BiPbAsI2 (P-6m2)

BiPbAsI2 was built from YPbPI2 (P-6m2; itself a randomly generated crystal) by replacing P by As, then replacing Y by Bi.

How was it computed?
The geometry is from rVV10 (420 eV cutoff) under symmetry constraints.

Computing times, on virtual CPUs of a shared Intel Xeon (Granite Rapids) server
Method | k-points | One run
rVV10 | 9×9×3 | 99 s on 1 CPU
r2SCAN+rVV10 | 9×9×3 | 49 s on 1 CPU
HSE06 | 5×5×2 | 4.4 min on 1 CPU
One run is the wall time to compute the 5-atom cell from scratch, at fixed geometry with those k-points, plus any analysis of its bands, orbitals and charges, which differs between methods.

A machine-learned potential finds that this structure, once disturbed, distorts and gains at least 132 meV per atom. The formation energy's elemental references include the I2 molecule. The geometry comes from the rVV10 functional, which tends to make lattice constants too large, by up to about 3%.

What does the calculation predict?
Property | rVV10
Formation energy (eV/atom) | −0.263
Volume per atom (Å³) | 45.24
Highest TO phonon at Γ (cm⁻¹) | 181

It has no band gap in rVV10.

What is known of its stability?
At 0 K, rVV10 finds it unstable, with imaginary vibration at the zone centre (down to 40i cm⁻¹).

Where are the atoms?
The crystal is hexagonal (P-6m2). Its primitive cell in POSCAR format:
BiPbAsI2
1.0
4.7306 0 0
-2.3653 4.0968 0
0 0 11.6724
As Bi I Pb
1 1 2 1
Direct
0.6667 0.3333 0
0 0 0
0.6667 0.3333 0.6709
0.6667 0.3333 0.3291
0.3333 0.6667 0.5

Bi has 3 As at 2.73 Å; Pb has 6 I at 3.38 Å.